Relaxed structures: P-3m1 HfS2(0001) on C2/c Nb2O5(001)

8 cells of HfS2(0001) on 3 of Nb2O5(001), with [5-1-40] along [1-30]; the film is strained by +1.6% and +0.6% in the plane and −0.5% along its normal. The learned potential PET-MAD placed the film on the substrate, for up to three pairs of terminations. DFT then relaxed up to 6 Å on each side of the interface, with the rest of the substrate held and the rest of the film rigid, and the same atoms of each slab alone.

The strained slab of P-3m1 HfS2(0001) alone (32 Hf and 64 S atoms), relaxed in r2SCAN+rVV10:
96
Lattice="-7.3021 -6.385 0 7.3021 -6.385 0 0 0 33.6" pbc="T T F"
S -1.163 -10.089 6.619
S 2.489 -10.089 6.618
S -6.639 -6.897 6.617
S -2.988 -6.897 6.618
S 0.662 -6.896 6.618
S 4.314 -6.896 6.618
S -1.163 -3.705 6.617
S 2.489 -3.705 6.617
Hf 0.662 -11.16 8.036
Hf -4.814 -7.967 8.034
Hf -1.164 -7.967 8.037
Hf 2.487 -7.967 8.034
Hf -2.989 -4.774 8.035
Hf 0.664 -4.774 8.034
Hf 4.315 -4.775 8.036
Hf -1.163 -1.583 8.032
S 0.663 -2.647 9.45
S -2.988 -9.031 9.452
S 0.664 -9.032 9.451
S -4.813 -5.839 9.451
S -1.162 -5.838 9.451
S 2.489 -5.839 9.451
S 6.141 -5.839 9.451
S -2.986 -2.646 9.45
S -1.16 -10.096 12.448
S 2.491 -10.096 12.448
S -6.636 -6.904 12.448
S -2.985 -6.904 12.448
S 0.666 -6.904 12.448
S 4.317 -6.904 12.448
S -1.16 -3.711 12.448
S 2.491 -3.711 12.448
Hf 0.665 -11.165 13.866
Hf -4.811 -7.972 13.866
Hf -1.16 -7.972 13.866
Hf 2.491 -7.972 13.866
Hf -2.986 -4.78 13.866
Hf 0.665 -4.78 13.866
Hf 4.317 -4.78 13.866
Hf -1.16 -1.587 13.866
S -2.985 -9.041 15.284
S 0.666 -9.041 15.284
S -4.811 -5.848 15.284
S -1.16 -5.848 15.284
S 2.491 -5.848 15.284
S 6.142 -5.848 15.284
S -2.985 -2.656 15.284
S 0.666 -2.656 15.284
S -1.16 -10.096 18.303
S 2.491 -10.096 18.303
S -6.636 -6.904 18.303
S -2.985 -6.904 18.303
S 0.666 -6.904 18.303
S 4.317 -6.904 18.303
S -1.16 -3.711 18.303
S 2.491 -3.711 18.303
Hf 0.665 -11.165 19.721
Hf -4.811 -7.972 19.721
Hf -1.16 -7.972 19.721
Hf 2.491 -7.972 19.721
Hf -2.986 -4.78 19.721
Hf 0.665 -4.78 19.721
Hf 4.317 -4.78 19.721
Hf -1.16 -1.587 19.721
S -2.985 -9.041 21.14
S 0.666 -9.041 21.14
S -4.811 -5.848 21.14
S -1.16 -5.848 21.14
S 2.491 -5.848 21.14
S 6.142 -5.848 21.14
S -2.985 -2.656 21.14
S 0.666 -2.656 21.14
S -1.163 -10.102 24.15
S 2.488 -10.102 24.15
S -6.64 -6.91 24.15
S -2.989 -6.91 24.15
S 0.662 -6.91 24.15
S 4.313 -6.91 24.15
S -1.163 -3.717 24.15
S 2.488 -3.717 24.15
Hf 0.66 -11.165 25.567
Hf -4.816 -7.972 25.567
Hf -1.165 -7.972 25.567
Hf 2.486 -7.972 25.567
Hf -2.991 -4.78 25.567
Hf 0.66 -4.78 25.567
Hf 4.311 -4.78 25.567
Hf -1.165 -1.587 25.567
S -2.986 -9.047 26.983
S 0.665 -9.047 26.983
S -4.812 -5.854 26.983
S -1.161 -5.854 26.983
S 2.49 -5.854 26.983
S 6.141 -5.854 26.983
S -2.986 -2.662 26.983
S 0.665 -2.662 26.983
